Relaxed structures: I-43d Cu15Si4(100) on Pm-3m SrZrO3(100)

1 cell of Cu15Si4(100) on 5 of SrZrO3(100), with [001] along [012]; the film is strained by −3.5% and −3.5% in the plane and +4.1% along its normal. The learned potential PET-MAD placed the film on the substrate, for up to three pairs of terminations. DFT then relaxed up to 6 Å on each side of the interface, with the rest of the substrate held and the rest of the film rigid, and the same atoms of each slab alone.

The interface (75 Cu, 75 O, 20 Si, 25 Sr and 25 Zr atoms), relaxed in r2SCAN+rVV10:
220
Lattice="4.1398 8.2797 0 -8.2797 4.1398 0 0 0 46.08" pbc="T T F"
Zr -2.072 2.065 6.904
O 0.002 2.064 6.918
O -6.204 4.136 6.917
O -2.064 4.136 6.917
Zr -6.212 6.205 6.904
O -4.138 6.204 6.918
Zr -2.072 6.205 6.904
O 0.002 6.204 6.918
Zr 2.068 6.205 6.904
O -6.204 8.276 6.917
O -2.064 8.276 6.917
O 2.075 8.276 6.917
O -4.138 10.344 6.918
Zr -2.072 10.345 6.904
O 0.002 10.344 6.918
Sr -4.148 4.134 8.738
Sr -0.008 4.134 8.738
Sr -4.148 8.274 8.738
Sr -0.008 8.274 8.738
Sr 4.132 8.274 8.738
O -2.065 2.068 8.858
O -6.205 6.208 8.858
O -2.065 6.208 8.858
O 2.075 6.208 8.858
O -2.065 10.348 8.858
O -4.136 2.07 10.944
Zr -2.069 2.069 10.95
O 0.004 2.07 10.944
O -6.196 4.139 10.947
O -2.056 4.139 10.947
Zr -6.209 6.209 10.95
O -4.136 6.21 10.944
Zr -2.069 6.209 10.95
O 0.004 6.21 10.944
Zr 2.071 6.209 10.95
O -6.196 8.279 10.947
O -2.056 8.279 10.947
O 2.084 8.279 10.947
O -4.136 10.35 10.944
Zr -2.069 10.349 10.95
Sr 0 0 12.995
O -2.07 2.07 12.995
Sr -4.14 4.14 12.995
Sr 0 4.14 12.995
O -6.21 6.21 12.995
O -2.07 6.21 12.995
O 2.07 6.21 12.995
Sr -4.14 8.28 12.995
Sr 0 8.28 12.995
O -2.07 10.35 12.995
O -4.14 2.07 15.065
Zr -2.07 2.07 15.065
O 0 2.07 15.065
O -6.21 4.14 15.065
O -2.07 4.14 15.065
O 2.07 4.14 15.065
Zr -6.21 6.21 15.065
O -4.14 6.21 15.065
Zr -2.07 6.21 15.065
O 0 6.21 15.065
Zr 2.07 6.21 15.065
O -2.07 8.28 15.065
O 2.07 8.28 15.065
O -4.14 10.35 15.065
Zr -2.07 10.35 15.065
Sr 0 0 17.135
O -2.07 2.07 17.135
Sr -4.14 4.14 17.135
Sr 0 4.14 17.135
O -6.21 6.21 17.135
O -2.07 6.21 17.135
O 2.07 6.21 17.135
Sr -4.14 8.28 17.135
Sr 0 8.28 17.135
O -2.07 10.35 17.135
O -4.14 2.07 19.205
Zr -2.07 2.07 19.205
O 0 2.07 19.205
O -6.21 4.14 19.205
O -2.07 4.14 19.205
O 2.07 4.14 19.205
Zr -6.21 6.21 19.205
O -4.14 6.21 19.205
Zr -2.07 6.21 19.205
O 0 6.21 19.205
Zr 2.07 6.21 19.205
O -2.07 8.28 19.205
O 2.07 8.28 19.205
O -4.14 10.35 19.205
Zr -2.07 10.35 19.205
Sr -4.125 4.115 21.136
O 1.891 6.472 21.247
Sr -0.003 8.301 21.156
Sr -4.088 12.384 21.167
O -2.312 1.926 21.315
Sr -0.03 4.259 21.322
O -6.011 5.96 21.278
O -2.134 6.141 21.253
Sr -4.111 8.206 21.321
O -1.851 10.549 21.263
O 2.028 4.152 22.934
O -4.123 10.507 22.936
O -0.006 2.015 22.975
O -1.92 8.284 23.012
O -2.131 4.149 23.194
Zr -2.042 2.05 23.349
Zr -6.242 6.216 23.298
Zr -2.081 6.246 23.318
Zr 2.114 6.219 23.293
O 0.011 6.172 23.403
Zr -2.036 10.351 23.371
O -4.16 6.382 23.513
O -4.104 2.083 23.746
O -6.118 4.178 23.707
O 2.036 8.296 23.749
Sr -3.939 4.188 25.223
O -2.514 9.95 25.244
Sr 0.062 4.408 25.271
O 2.374 5.861 25.298
Sr -0.191 8.297 25.287
Sr -4.102 12.018 25.259
O -1.703 2.538 25.448
O -2.035 6.194 25.379
O -6.526 6.625 25.386
Sr -4.157 8.206 25.497
Si -6.57 6.259 27.038
Si -1.835 2.228 27.107
Cu 2.305 6.168 27.237
Cu -2.11 6.254 27.264
Cu -6.008 4.069 27.682
Cu -3.985 2.061 27.834
Cu -0.081 0.947 28.072
Cu -0.048 3.397 28.128
Cu -4.579 6.13 28.213
Cu 1.627 8.377 28.224
Cu 0.114 5.996 28.279
Cu -5.992 8.163 28.401
Cu -3.973 10.98 28.417
Cu -0.926 8.158 28.592
Cu -3.543 8.636 28.697
Si -1.808 10.345 29.103
Cu -4.177 3.929 29.311
Cu -1.787 4.418 29.38
Si -2.646 6.6 29.395
Cu -1.44 2.026 29.916
Cu -6.764 4.284 29.937
Cu 1.152 2.473 30.081
Si 0.671 4.768 30.143
Si 3.151 7.999 30.104
Cu -5.415 9.737 30.191
Cu 0.273 9.606 30.256
Cu 0.919 7.214 30.375
Cu -4.636 7.349 30.56
Cu -2.068 8.47 30.834
Cu -3.31 10.563 31.041
Cu -1.155 6.134 31.091
Cu -3.489 5.298 31.261
Cu -5.153 3.075 31.405
Si -2.769 3.062 31.627
Cu -0.477 3.54 31.72
Si -5.838 5.506 31.744
Cu 0.051 0.969 31.798
Cu 1.831 8.947 32.044
Cu 1.903 3.821 32.127
Cu 0.71 5.863 32.522
Cu 3.072 6.891 32.453
Si -0.327 8.025 32.517
Si -4.188 8.871 32.507
Cu -2.499 7.167 32.941
Cu -2.04 9.669 33.028
Cu -6.735 3.805 33.215
Cu -1.9 4.794 33.214
Cu -4.317 4.299 33.364
Cu -4.811 6.716 33.513
Cu 0.316 10.162 33.514
Cu -1.456 2.484 33.752
Cu -7.179 6.114 33.753
Si -0.657 0.329 34.125
Si 0.289 4.149 34.176
Cu 2.429 5.211 34.224
Cu 1.347 7.582 34.212
Cu -0.658 6.343 34.593
Cu -3.786 10.528 34.62
Si -5.544 2.787 35.035
Si -3.067 5.843 34.996
Cu -3.533 8.182 34.97
Cu -0.947 8.697 34.985
Cu -3.25 3.418 35.356
Cu -5.231 5.156 35.523
Cu -6.169 7.417 35.633
Cu 1.748 9.465 35.679
Cu -0.184 2.35 35.836
Cu -7.394 4.236 35.905
Cu -1.248 4.554 36.11
Cu 2.795 7.382 36.212
Cu 1.043 5.357 36.299
Si 0.402 7.619 36.649
Cu -1.898 7.044 36.657
Si -4.846 9.308 36.651
Cu -2.513 9.682 36.68
Cu -0.202 10.105 36.972
Cu -4.259 6.996 37.073
Cu -3.37 4.773 37.322
Si -6.553 5.989 37.528
Si -2.1 2.711 37.554
Cu -5.758 3.805 37.641
Cu -0.446 0.964 37.852
Cu 0.046 3.507 38.023
Cu -3.906 11.097 38.136
Cu -0.344 5.934 38.309
Cu 2.025 6.461 38.331
Cu -5.968 8.154 38.394
Cu 1.4 8.848 38.394
Cu -1.015 8.324 38.612
Cu -3.552 8.695 38.781
Si -2.582 6.58 39.004
Cu -3.941 2.95 39.104
Cu -4.751 5.636 39.085
Si -1.938 10.362 39.189
Cu -1.944 4.374 39.257

The strained slab of I-43d Cu15Si4(100) alone (75 Cu and 20 Si atoms), relaxed in r2SCAN+rVV10:
95
Lattice="4.1398 8.2797 0 -8.2797 4.1398 0 0 0 25.6" pbc="T T F"
Si -6.547 6.134 6.865
Cu -0.12 10.279 6.879
Cu -5.831 3.948 7.026
Cu -2.911 4.723 7.04
Si -2.039 2.546 7.081
Cu 0.038 3.534 7.386
Cu -0.26 0.992 7.51
Cu -0.487 5.96 7.729
Cu 1.95 6.3 7.794
Cu 1.439 8.66 7.849
Cu -3.934 11.015 7.776
Cu -5.828 8.09 7.937
Cu -0.98 8.232 8.075
Cu -3.525 8.708 8.235
Cu -4.814 5.803 8.403
Si -2.635 6.564 8.59
Si -1.795 10.363 8.564
Cu -3.922 3.431 8.794
Cu -1.66 4.262 9.09
Cu -6.758 4.366 9.208
Cu -1.527 1.92 9.454
Cu 1.111 2.539 9.46
Si 0.674 4.858 9.478
Si 3.13 7.898 9.498
Cu 0.864 7.235 9.838
Cu -5.368 9.636 9.882
Cu 0.103 9.541 9.967
Cu -4.423 7.394 10.202
Cu -2.14 8.485 10.297
Cu -1.222 6.184 10.509
Cu -3.297 10.689 10.481
Cu -3.5 5.24 10.604
Cu -5.186 3.211 10.824
Si -2.778 3.07 11.132
Si -5.844 5.547 11.142
Cu 0.079 0.953 11.165
Cu -0.436 3.534 11.17
Cu -6.369 7.953 11.548
Cu 1.863 8.948 11.53
Cu 0.693 5.862 11.93
Cu 3.082 6.919 11.929
Si -0.341 8.017 11.954
Si -4.159 8.938 12
Cu -2.514 7.182 12.383
Cu -2.011 9.717 12.446
Cu -6.742 3.828 12.648
Cu -1.907 4.817 12.647
Cu -4.324 4.322 12.797
Cu -4.817 6.739 12.946
Cu 0.309 10.185 12.947
Cu -1.463 2.507 13.185
Cu -7.186 6.137 13.186
Si -0.664 0.352 13.558
Si 0.282 4.173 13.609
Cu 1.341 7.605 13.646
Cu 2.421 5.234 13.658
Cu -0.665 6.366 14.026
Cu -3.793 10.551 14.054
Si -3.074 5.866 14.429
Cu -3.54 8.205 14.403
Cu -0.954 8.72 14.418
Si -5.551 2.81 14.469
Cu -3.257 3.441 14.79
Cu -5.238 5.178 14.956
Cu -2.399 1.208 15.112
Cu -6.176 7.44 15.066
Cu -0.191 2.373 15.27
Cu -7.401 4.259 15.338
Cu -1.255 4.577 15.543
Cu 2.788 7.405 15.645
Cu 1.036 5.38 15.732
Cu -1.905 7.067 16.09
Si 0.395 7.642 16.082
Si -4.853 9.331 16.084
Cu -2.52 9.706 16.114
Cu -0.209 10.128 16.405
Cu -4.266 7.019 16.506
Cu -3.377 4.796 16.755
Si -2.107 2.734 16.987
Si -6.56 6.012 16.961
Cu -5.764 3.829 17.074
Cu -0.453 0.987 17.285
Cu 0.038 3.53 17.457
Cu -3.913 11.12 17.569
Cu -0.351 5.957 17.742
Cu 2.018 6.484 17.765
Cu -5.975 8.177 17.827
Cu 1.393 8.871 17.827
Cu -1.022 8.347 18.045
Cu -3.559 8.718 18.215
Si -2.589 6.604 18.437
Cu -3.948 2.973 18.538
Cu -4.758 5.659 18.518
Si -1.945 10.385 18.622
Cu -1.951 4.397 18.69

The interface (75 Cu, 75 O, 20 Si, 25 Sr and 25 Zr atoms), relaxed in r2SCAN+rVV10:
220
Lattice="4.1398 8.2797 0 -8.2797 4.1398 0 0 0 46.08" pbc="T T F"
Zr -2.072 2.065 7.008
O 0.002 2.064 7.021
O -6.204 4.136 7.02
O -2.064 4.136 7.02
Zr -6.212 6.205 7.008
O -4.138 6.204 7.021
Zr -2.072 6.205 7.008
O 0.002 6.204 7.021
Zr 2.068 6.205 7.008
O -6.204 8.276 7.02
O -2.064 8.276 7.02
O 2.075 8.276 7.02
O -4.138 10.344 7.021
Zr -2.072 10.345 7.008
O 0.002 10.344 7.021
Sr -4.148 4.134 8.841
Sr -0.008 4.134 8.841
Sr -4.148 8.274 8.841
Sr -0.008 8.274 8.841
Sr 4.132 8.274 8.841
O -2.065 2.068 8.961
O -6.205 6.208 8.961
O -2.065 6.208 8.961
O 2.075 6.208 8.961
O -2.065 10.348 8.961
O -4.136 2.07 11.047
O 0.004 2.07 11.047
O -6.196 4.139 11.05
O -2.056 4.139 11.05
O -4.136 6.21 11.047
O 0.004 6.21 11.047
O -6.196 8.279 11.05
O -2.056 8.279 11.05
O 2.084 8.279 11.05
O -4.136 10.35 11.047
Zr -2.069 2.069 11.053
Zr -6.209 6.209 11.053
Zr -2.069 6.209 11.053
Zr 2.071 6.209 11.053
Zr -2.069 10.349 11.053
Sr 0 0 13.098
O -2.07 2.07 13.098
Sr -4.14 4.14 13.098
Sr 0 4.14 13.098
O -6.21 6.21 13.098
O -2.07 6.21 13.098
O 2.07 6.21 13.098
Sr -4.14 8.28 13.098
Sr 0 8.28 13.098
O -2.07 10.35 13.098
O -4.14 2.07 15.168
Zr -2.07 2.07 15.168
O 0 2.07 15.168
O -6.21 4.14 15.168
O -2.07 4.14 15.168
O 2.07 4.14 15.168
Zr -6.21 6.21 15.168
O -4.14 6.21 15.168
Zr -2.07 6.21 15.168
O 0 6.21 15.168
Zr 2.07 6.21 15.168
O -2.07 8.28 15.168
O 2.07 8.28 15.168
O -4.14 10.35 15.168
Zr -2.07 10.35 15.168
Sr 0 0 17.238
O -2.07 2.07 17.238
Sr -4.14 4.14 17.238
Sr 0 4.14 17.238
O -6.21 6.21 17.238
O -2.07 6.21 17.238
O 2.07 6.21 17.238
Sr -4.14 8.28 17.238
Sr 0 8.28 17.238
O -2.07 10.35 17.238
O -4.14 2.07 19.308
Zr -2.07 2.07 19.308
O 0 2.07 19.308
O -6.21 4.14 19.308
O -2.07 4.14 19.308
O 2.07 4.14 19.308
Zr -6.21 6.21 19.308
O -4.14 6.21 19.308
Zr -2.07 6.21 19.308
O 0 6.21 19.308
Zr 2.07 6.21 19.308
O -2.07 8.28 19.308
O 2.07 8.28 19.308
O -4.14 10.35 19.308
Zr -2.07 10.35 19.308
Sr -4.07 4.122 21.304
Sr -0.018 4.133 21.261
Sr -8.196 4.198 21.306
O -2.131 10.594 21.333
O -2.018 2.347 21.402
O -2.012 5.924 21.391
O 2.033 5.965 21.351
O -6.329 6.232 21.388
Sr -4.182 8.255 21.362
Sr 0.009 8.252 21.376
O -2.02 8.285 22.963
O 2.153 8.273 22.996
O -4.149 6.27 23.282
Zr -2.081 10.319 23.339
O -0.011 10.325 23.318
Zr 2.072 6.23 23.36
O -4.143 10.229 23.43
Zr -2.089 2.082 23.523
O -6.289 4.133 23.487
Zr -6.22 6.211 23.481
Zr -2.088 6.215 23.503
O 0.002 6.233 23.483
O -0.016 2.154 23.597
O 2.019 4.152 23.591
O -2.141 4.155 23.988
Sr -0.005 0.072 25.198
Sr -4.256 8.168 25.249
Sr -0.039 8.274 25.178
O -2.171 1.405 25.429
Sr 0.092 4.127 25.417
O -2.117 6.884 25.417
O -1.999 10.233 25.447
Sr -4.323 4.183 25.505
O -6.028 6.15 25.533
O 2.115 6.446 25.457
Si -2.267 10.149 27.141
Si 2.275 6.45 27.162
Cu -1.951 7.73 27.346
Cu 1.899 8.887 27.34
Cu -6.203 6.196 27.6
Cu -4.205 9.131 28.005
Cu -4.053 11.612 27.996
Cu -0.238 1.675 28.256
Cu -5.728 3.775 28.308
Cu 1.601 4.499 28.251
Cu -3.906 6.633 28.304
Cu 0.386 7.061 28.444
Cu -0.805 3.935 28.534
Cu -0.412 9.546 28.48
Cu -3.338 4.372 28.562
Si -2.485 2.269 29.042
Si -1.656 6.042 29.028
Cu -2.445 8.327 29.605
Cu 2.44 8.256 29.574
Si -7.429 4.656 29.947
Cu 2.864 5.953 29.917
Cu -2.877 10.631 29.933
Si -5.002 7.798 29.959
Cu 1.063 2.905 30.069
Cu -5.215 5.404 30.098
Cu 0.303 5.272 30.339
Cu -4.418 3.043 30.392
Cu -2.051 4.155 30.699
Cu -1.024 1.902 30.905
Cu -3.113 6.39 30.91
Cu -0.79 7.263 31.076
Cu 0.788 9.301 31.063
Si 1.538 7.061 31.53
Si -1.538 9.52 31.534
Cu -3.892 9.054 31.617
Cu -4.401 11.684 31.607
Cu -6.168 3.693 31.926
Cu 2.015 4.613 31.919
Si -0.162 3.726 32.334
Si -3.982 4.587 32.34
Cu -7.392 5.73 32.307
Cu -5.021 6.728 32.314
Cu -2.316 2.887 32.806
Cu -1.828 5.418 32.816
Cu -2.419 7.801 33.041
Cu 2.416 8.789 33.04
Cu -0.001 8.295 33.19
Cu -4.634 2.432 33.339
Cu 0.493 5.878 33.34
Cu 2.86 6.48 33.578
Cu -2.863 10.109 33.579
Cu 1.524 3.275 34.043
Si -7.805 3.994 33.972
Cu -5.667 5.037 34.045
Si -4.615 8.457 33.974
Cu -0.513 2.068 34.424
Cu -3.63 6.241 34.423
Si -2.897 1.546 34.836
Cu -3.364 3.896 34.806
Cu -0.779 4.414 34.807
Si -1.246 6.762 34.836
Cu 0.972 7.393 35.266
Cu -0.981 9.194 35.261
Cu -6.056 3.141 35.498
Cu 1.913 5.169 35.5
Cu -4.139 10.362 35.672
Cu -3.088 8.149 35.802
Cu 3.083 8.432 35.794
Cu -7.093 5.232 36.065
Cu -5.334 7.214 36.066
Cu -1.76 2.838 36.501
Si 0.56 3.317 36.486
Si -4.703 4.99 36.486
Cu -2.383 5.471 36.5
Cu -4.12 2.656 36.86
Cu -0.022 5.647 36.865
Cu -1.144 7.725 37.163
Cu 1.146 8.862 37.164
Si 2.206 6.674 37.38
Si -2.207 9.913 37.378
Cu -4.382 9.095 37.783
Cu -3.898 11.636 37.777
Cu -0.263 1.588 38.05
Cu -3.883 6.721 38.051
Cu -6.212 6.219 38.161
Cu -5.762 3.803 38.259
Cu 1.624 4.497 38.256
Cu -3.333 4.325 38.549
Cu -0.811 3.983 38.551
Si -2.372 2.243 38.913
Si -1.77 6.064 38.911
Cu 0.371 6.982 38.933
Cu -0.375 9.606 38.929
Cu -2.425 8.306 39.144
Cu 2.423 8.279 39.143

The strained slab of I-43d Cu15Si4(100) alone (75 Cu and 20 Si atoms), relaxed in r2SCAN+rVV10:
95
Lattice="4.1398 8.2797 0 -8.2797 4.1398 0 0 0 25.6" pbc="T T F"
Si 2.272 6.531 6.884
Si -2.269 10.064 6.885
Cu -1.556 7.856 6.955
Cu 1.56 8.739 6.955
Cu -4.324 9.077 7.321
Cu -3.951 11.658 7.322
Cu -0.353 1.636 7.663
Cu -6.208 6.228 7.701
Cu -3.784 6.679 7.663
Cu -5.65 3.811 7.82
Cu 1.514 4.505 7.82
Cu -0.808 3.912 8.105
Cu -3.328 4.403 8.106
Cu 0.472 7.006 8.328
Cu -0.468 9.59 8.329
Si -2.495 2.264 8.508
Si -1.641 6.052 8.508
Cu 2.576 8.218 9.065
Cu -2.573 8.377 9.065
Si -7.434 4.72 9.386
Cu 2.851 5.904 9.362
Si -4.982 7.735 9.386
Cu -2.845 10.692 9.362
Cu 1.03 2.961 9.742
Cu -5.167 5.355 9.742
Cu -4.334 3.074 10.008
Cu 0.198 5.242 10.007
Cu -2.068 4.158 10.227
Cu -1.044 1.891 10.408
Cu -3.092 6.424 10.408
Cu -0.821 7.328 10.549
Cu 0.825 9.267 10.549
Si 1.544 7.057 11.023
Si -1.54 9.538 11.023
Cu -3.894 9.079 11.084
Cu -4.381 11.657 11.084
Cu -6.179 3.675 11.441
Cu 2.043 4.641 11.44
Cu -7.4 5.706 11.822
Cu -5.014 6.75 11.823
Si -0.166 3.694 11.87
Si -3.97 4.622 11.871
Cu -2.328 2.883 12.312
Cu -1.807 5.433 12.312
Cu -2.416 7.803 12.539
Cu 2.42 8.792 12.538
Cu 0.002 8.297 12.688
Cu -4.63 2.434 12.837
Cu 0.496 5.881 12.838
Cu 2.864 6.483 13.076
Cu -2.859 10.112 13.077
Cu 1.527 3.278 13.541
Si -7.802 3.996 13.47
Cu -5.664 5.04 13.543
Si -4.612 8.46 13.472
Cu -0.51 2.071 13.923
Cu -3.627 6.244 13.921
Si -2.894 1.549 14.334
Cu -3.361 3.899 14.304
Cu -0.775 4.416 14.305
Si -1.243 6.765 14.334
Cu 0.975 7.396 14.764
Cu -0.978 9.196 14.759
Cu -6.052 3.144 14.996
Cu 1.917 5.172 14.998
Cu -4.136 10.364 15.171
Cu -3.085 8.151 15.3
Cu 3.086 8.435 15.292
Cu -7.09 5.235 15.563
Cu -5.33 7.217 15.564
Cu -1.757 2.84 15.999
Si 0.563 3.32 15.984
Si -4.7 4.993 15.985
Cu -2.38 5.474 15.999
Cu -4.117 2.659 16.359
Cu -0.019 5.65 16.364
Cu -1.141 7.727 16.662
Cu 1.149 8.865 16.663
Si 2.209 6.677 16.878
Si -2.204 9.915 16.877
Cu -4.379 9.098 17.282
Cu -3.895 11.639 17.275
Cu -0.259 1.591 17.548
Cu -3.879 6.723 17.549
Cu -6.209 6.221 17.659
Cu -5.758 3.806 17.758
Cu 1.627 4.5 17.754
Cu -0.807 3.986 18.049
Cu -3.329 4.328 18.048
Si -2.368 2.246 18.411
Si -1.766 6.067 18.409
Cu 0.374 6.985 18.432
Cu -0.372 9.609 18.427
Cu -2.421 8.309 18.642
Cu 2.426 8.282 18.642

The interface (75 Cu, 75 O, 20 Si, 25 Sr and 25 Zr atoms), relaxed in r2SCAN+rVV10:
220
Lattice="4.1398 8.2797 0 -8.2797 4.1398 0 0 0 46.08" pbc="T T F"
Zr -2.072 2.065 6.959
O 0.002 2.064 6.973
O -6.204 4.136 6.972
O -2.064 4.136 6.972
Zr -6.212 6.205 6.959
O -4.138 6.204 6.973
Zr -2.072 6.205 6.959
O 0.002 6.204 6.973
Zr 2.068 6.205 6.959
O -6.204 8.276 6.972
O -2.064 8.276 6.972
O 2.075 8.276 6.972
O -4.138 10.344 6.973
Zr -2.072 10.345 6.959
O 0.002 10.344 6.973
Sr -4.148 4.134 8.793
Sr -0.008 4.134 8.793
Sr -4.148 8.274 8.793
Sr -0.008 8.274 8.793
Sr 4.132 8.274 8.793
O -2.065 2.068 8.913
O -6.205 6.208 8.913
O -2.065 6.208 8.913
O 2.075 6.208 8.913
O -2.065 10.348 8.913
O -4.136 2.07 10.999
Zr -2.069 2.069 11.004
O 0.004 2.07 10.999
O -6.196 4.139 11.001
O -2.056 4.139 11.001
Zr -6.209 6.209 11.004
O -4.136 6.21 10.999
Zr -2.069 6.209 11.004
O 0.004 6.21 10.999
Zr 2.071 6.209 11.004
O -6.196 8.279 11.001
O -2.056 8.279 11.001
O 2.084 8.279 11.001
O -4.136 10.35 10.999
Zr -2.069 10.349 11.004
Sr 0 0 13.05
O -2.07 2.07 13.05
Sr -4.14 4.14 13.05
Sr 0 4.14 13.05
O -6.21 6.21 13.05
O -2.07 6.21 13.05
O 2.07 6.21 13.05
Sr -4.14 8.28 13.05
Sr 0 8.28 13.05
O -2.07 10.35 13.05
O -4.14 2.07 15.12
Zr -2.07 2.07 15.12
O 0 2.07 15.12
O -6.21 4.14 15.12
O -2.07 4.14 15.12
O 2.07 4.14 15.12
Zr -6.21 6.21 15.12
O -4.14 6.21 15.12
Zr -2.07 6.21 15.12
O 0 6.21 15.12
Zr 2.07 6.21 15.12
O -2.07 8.28 15.12
O 2.07 8.28 15.12
O -4.14 10.35 15.12
Zr -2.07 10.35 15.12
Sr 0 0 17.19
O -2.07 2.07 17.19
Sr -4.14 4.14 17.19
Sr 0 4.14 17.19
O -6.21 6.21 17.19
O -2.07 6.21 17.19
O 2.07 6.21 17.19
Sr -4.14 8.28 17.19
Sr 0 8.28 17.19
O -2.07 10.35 17.19
O -4.14 2.07 19.26
Zr -2.07 2.07 19.26
O 0 2.07 19.26
O -6.21 4.14 19.26
O -2.07 4.14 19.26
O 2.07 4.14 19.26
Zr -6.21 6.21 19.26
O -4.14 6.21 19.26
Zr -2.07 6.21 19.26
O 0 6.21 19.26
Zr 2.07 6.21 19.26
O -2.07 8.28 19.26
O 2.07 8.28 19.26
O -4.14 10.35 19.26
Zr -2.07 10.35 19.26
Sr 0.006 4.179 21.204
Sr 0.001 8.245 21.219
Sr -4.111 8.281 21.201
Sr -0.002 0.12 21.328
O -2.013 2.025 21.309
O -6.473 6.366 21.314
O -1.866 10.155 21.297
Sr -4.146 4.017 21.359
O 1.817 6.106 21.365
O -1.828 6.365 21.353
O -4.138 10.173 22.935
O -4.154 6.363 22.956
O -6.237 4.132 23.089
O -1.92 4.146 23.158
O 1.904 8.27 23.286
Zr -2.116 10.344 23.341
Zr -2.07 2.061 23.366
O -4.15 2.194 23.389
Zr -6.186 6.204 23.362
Zr -2.096 6.2 23.432
Zr 2.097 6.206 23.456
O -0.008 1.923 23.566
O 1.931 4.125 23.661
O -1.973 8.28 23.663
O -0.006 6.214 23.919
Sr -4.153 8.244 25.132
Sr -0.207 4.043 25.173
Sr 0.105 8.398 25.178
O 2.871 6.412 25.349
O -2.196 2.217 25.412
Sr -4.264 3.938 25.43
O -5.991 5.917 25.412
O -2.769 5.934 25.359
O -2.178 10.602 25.409
Sr -8.035 4.249 25.472
Cu -6.088 6.668 27.199
Cu -2.169 9.825 27.216
Cu -1.955 2.038 27.285
Cu -3.081 6.163 27.266
Cu -5.169 10.339 27.266
Si 1.345 4.737 27.815
Si -1.448 7.715 27.978
Cu -0.935 5.306 28.217
Cu 0.883 7.05 28.155
Cu 0.214 9.428 28.402
Cu -3.04 3.905 28.497
Cu -3.802 8.402 28.492
Cu 3.016 8.403 28.528
Cu -0.085 2.93 28.558
Cu -5.285 3.245 28.681
Cu -7.124 4.968 28.86
Si -4.811 5.566 28.974
Si -3.469 10.892 28.988
Cu -5.928 7.588 29.438
Cu 2.647 5.931 29.662
Cu -2.671 6.311 29.695
Cu -1.761 9.38 29.924
Cu 0.494 4.927 30.171
Cu -0.532 7.259 30.159
Si -1.606 3.863 30.258
Si 1.496 8.384 30.255
Cu -0.839 1.677 30.536
Cu -3.546 2.308 30.517
Cu -6.185 3.507 30.895
Cu -3.907 4.621 31.063
Cu -6.596 6.005 31.052
Cu 3.742 7.658 31.073
Cu -4.424 6.996 31.283
Cu -3.78 9.492 31.313
Si 2.215 4.492 31.765
Cu -1.254 5.527 31.843
Cu 1.172 6.67 31.84
Si -2.258 7.694 31.789
Cu -0.018 3.43 32.142
Cu -0.124 8.776 32.106
Cu -2.428 3.246 32.556
Cu 2.252 8.957 32.576
Si 0.426 1.063 32.749
Si -4.762 2.765 32.683
Cu -5.409 4.978 33.065
Cu -3.009 11.316 33.064
Cu -3.153 5.916 33.305
Cu 3.016 6.238 33.304
Cu -4.209 8.147 33.454
Cu -6.438 7.092 33.604
Cu -1.979 9.203 33.603
Cu 0.902 5.207 33.843
Cu -1.04 6.946 33.843
Si -1.307 4.548 34.231
Si 1.171 7.607 34.233
Cu -0.871 2.217 34.31
Cu 0.734 9.936 34.312
Cu -3.664 4.004 34.682
Cu 3.527 8.149 34.683
Cu -6.858 5.202 35.062
Si -4.69 6.232 35.116
Si -3.728 10.061 35.115
Cu -1.561 11.094 35.06
Cu -2.952 7.895 35.572
Cu -5.464 8.395 35.575
Cu 0.459 3.641 35.739
Cu -0.596 8.51 35.739
Cu -0.068 6.076 35.889
Cu -2.479 5.593 36.045
Cu 2.342 6.557 36.043
Cu -1.853 3.242 36.35
Cu 1.715 8.907 36.355
Cu -5.045 4.537 36.742
Cu -3.374 11.756 36.741
Si -0.252 1.467 36.765
Si -4.026 2.41 36.761
Cu -6.261 6.538 37.121
Cu -2.159 9.752 37.119
Si 1.433 4.813 37.601
Si -1.57 7.335 37.603
Cu -3.834 6.766 37.656
Cu -4.587 9.522 37.659
Cu -0.919 5.11 37.967
Cu 0.784 7.034 37.969
Cu -3.144 4.226 38.277
Cu 3.006 7.928 38.279
Cu -2.136 1.938 38.423
Cu 0.093 3.037 38.498
Cu -0.223 9.114 38.488
Cu -5.327 3.123 38.812
Cu -7.226 4.885 38.812
Cu -5.505 7.721 39.142
Cu -2.912 8.568 39.138
Si -4.999 5.43 39.186
Si -3.415 10.859 39.177
